Relaxed crystal structures

AlThSbO6 (P312), relaxed in HSE06:
{"group": "P312", "cell": {"a": 5.08, "c": 5.025}, "sites": [["Al", "1a", 0, 0, 0], ["Th", "1d", "1/3", "2/3", 0.5], ["Sb", "1e", "2/3", "1/3", 0], ["O", "6l", 0.3251, 0.0274, 0.2142]]}

BiAlTeO6 (P312), relaxed in HSE06:
{"group": "P312", "cell": {"a": 5.064, "c": 5.026}, "sites": [["Bi", "1a", 0, 0, 0], ["Al", "1d", "1/3", "2/3", 0.5], ["Te", "1f", "2/3", "1/3", 0.5], ["O", "6l", 0.0009, 0.3731, 0.2905]]}

Sr2AlSbO6 (I4/m), relaxed in HSE06:
{"group": "I4/m", "cell": {"a": 5.48, "c": 7.779}, "sites": [["Sr", "4d", 0, 0.5, 0.25], ["Al", "2a", 0, 0, 0], ["Sb", "2b", 0, 0, 0.5], ["O", "4e", 0, 0, 0.2471], ["O", "8h", 0.23, 0.2636, 0]]}

Sr3Al2O6 (C2/c), relaxed in HSE06:
{"group": "C2/c", "cell": {"a": 22.544, "b": 5.938, "c": 5.451, "beta": 118.69}, "sites": [["Sr", "4e", 0, 0.309, 0.25], ["Sr", "8f", 0.1811, 0.3252, 0.6163], ["Al", "8f", 0.1125, 0.1693, 0.9923], ["O", "8f", 0.0947, 0.9345, 0.1562], ["O", "8f", 0.1987, 0.2484, 0.1451], ["O", "8f", 0.0784, 0.401, 0.0699]]}

CaAl2Sb2O7 (R-3), relaxed in HSE06:
{"group": "R-3", "cell": {"a": 5.304, "c": 22.342}, "sites": [["Ca", "3a", 0, 0, 0], ["Al", "6c", 0, 0, 0.4228], ["Sb", "6c", 0, 0, 0.2239], ["O", "3b", 0, 0, 0.5], ["O", "18f", 0, 0.628, 0.0638]]}
